Relaxed surfaces of Nb2HfTi (F-43m)

Miller indices refer to the conventional cell with roughly a = 6.7 Å. A slab's termination, or an adsorbate's site, needn't be the most stable one. Unless it was free, the lattice is the bulk crystal's, which may come from another functional.

A (110) slab (5 Hf, 10 Nb and 5 Ti atoms, net moment 6.7 μB), relaxed in r2SCAN:
20
Lattice="4.7512 0 0 0 6.7192 0 0 0 24.5024" pbc="T T F"
Hf 0 3.372 7.502
Ti 2.376 5.08 7.535
Nb 2.376 1.688 7.74
Nb 0 6.706 7.76
Ti 0 1.684 9.829
Nb 2.376 3.34 9.876
Nb 0 5.049 9.888
Hf 2.376 6.708 9.918
Nb 2.376 1.723 12.251
Hf 0 3.348 12.251
Ti 2.376 4.954 12.251
Nb 0 6.711 12.251
Nb 2.376 3.34 14.626
Nb 0 5.049 14.614
Hf 2.376 6.708 14.585
Ti 0 1.684 14.673
Nb 0 6.706 16.743
Nb 2.376 1.688 16.762
Hf 0 3.372 17
Ti 2.376 5.08 16.967

A (100) slab (4 Hf, 8 Nb and 4 Ti atoms, net moment 3.7 μB), relaxed in r2SCAN with the first 8 atoms held:
16
Lattice="4.7512 0 0 0 4.7512 0 0 0 26.7586" pbc="T T F"
Ti 2.376 0 10.86
Nb 0 2.376 10.86
Hf 0 0 12.539
Nb 2.376 2.376 12.539
Nb 2.376 0 14.219
Ti 0 2.376 14.219
Nb 0 0 15.899
Hf 2.376 2.376 15.899
Ti 0 2.376 7.635
Nb 2.376 0 7.705
Nb 0 0 9.185
Hf 2.376 2.376 9.215
Ti 2.376 0 17.528
Nb 0 2.376 17.6
Nb 2.376 2.376 18.985
Hf 0 0 19.172

A (210) slab (14 Hf, 28 Nb and 14 Ti atoms, net moment 15.1 μB), relaxed in r2SCAN:
56
Lattice="6.7192 0 0 0 15.0246 0 0 0 25.5172" pbc="T T F"
Ti 1.737 6.889 7.761
Nb 5.005 6.75 7.899
Hf 3.349 4.513 8.244
Hf 6.708 12.156 8.43
Nb 0.03 4.691 8.452
Nb 3.374 11.971 8.623
Ti 1.593 2.291 8.994
Ti 5.034 9.78 8.993
Nb 1.686 9.923 9.143
Nb 5.067 2.324 9.172
Hf 3.319 14.969 9.538
Nb 0.001 0.038 9.825
Nb 3.37 7.507 9.832
Hf 0.009 7.567 9.879
Ti 5.035 5.249 10.476
Nb 1.675 5.276 10.497
Nb 5.01 12.781 10.511
Ti 1.709 12.737 10.571
Hf 0.017 2.989 11.239
Nb 3.365 2.987 11.183
Nb 6.708 10.542 11.239
Hf 3.412 10.546 11.332
Ti 4.982 0.756 11.793
Nb 1.714 0.687 11.898
Ti 1.72 8.332 12.053
Nb 5.029 8.281 12.087
Nb 0 6.01 12.759
Hf 3.333 6.01 12.759
Nb 3.374 13.522 12.759
Hf 6.676 13.522 12.759
Nb 5.029 3.739 13.43
Ti 1.72 3.688 13.464
Nb 1.714 11.333 13.619
Ti 4.982 11.264 13.725
Hf 3.412 1.474 14.186
Nb 6.708 1.477 14.278
Hf 0.017 9.03 14.278
Nb 3.365 9.032 14.334
Ti 1.709 14.308 14.946
Nb 1.675 6.744 15.02
Ti 5.035 6.77 15.041
Nb 5.01 14.264 15.006
Hf 0.009 4.452 15.638
Nb 3.37 4.513 15.685
Nb 0.001 11.982 15.693
Hf 3.319 12.075 15.979
Nb 5.067 9.695 16.346
Nb 1.686 2.097 16.374
Ti 5.034 2.24 16.524
Ti 1.593 9.729 16.523
Nb 3.374 0.048 16.894
Nb 0.03 7.329 17.065
Hf 6.708 14.888 17.087
Hf 3.349 7.507 17.273
Nb 5.005 5.269 17.619
Ti 1.737 5.131 17.756

A (310) slab (10 Hf, 20 Nb and 10 Ti atoms, net moment 10.1 μB), relaxed in r2SCAN:
40
Lattice="6.7192 0 0 0 10.624 0 0 0 24.5616" pbc="T T F"
Hf 3.369 4.467 7.654
Ti 5.048 9.781 7.652
Nb 1.62 9.651 7.831
Nb 0.033 4.312 7.865
Hf 6.66 7.427 8.437
Ti 1.709 2.164 8.494
Nb 5.031 2.311 8.619
Nb 3.359 7.582 8.645
Nb 1.661 5.349 9.634
Nb 6.7 10.622 9.633
Hf 3.361 0.057 9.679
Ti 5.082 5.308 9.73
Nb 3.39 3.207 10.644
Ti 1.627 8.537 10.563
Nb 5.02 8.484 10.61
Hf 0.076 3.189 10.681
Ti 5.104 1.097 11.719
Nb 0.004 6.395 11.747
Hf 3.31 6.448 11.749
Nb 1.669 1.021 11.811
Ti 1.744 4.215 12.843
Nb 5.029 4.291 12.75
Nb 3.363 9.541 12.815
Hf 6.67 9.489 12.813
Nb 0.03 2.105 13.918
Hf 3.435 2.123 13.881
Ti 4.987 7.399 13.999
Nb 1.661 7.452 13.952
Ti 1.722 0.004 14.832
Hf 0.001 5.255 14.882
Nb 3.34 5.314 14.929
Nb 5.021 10.587 14.928
Nb 1.671 3.001 15.943
Nb 0 8.354 15.916
Ti 5.068 3.148 16.068
Hf 3.301 8.509 16.124
Nb 3.393 1 16.697
Nb 4.98 6.285 16.731
Hf 0.01 0.845 16.908
Ti 1.689 6.155 16.91
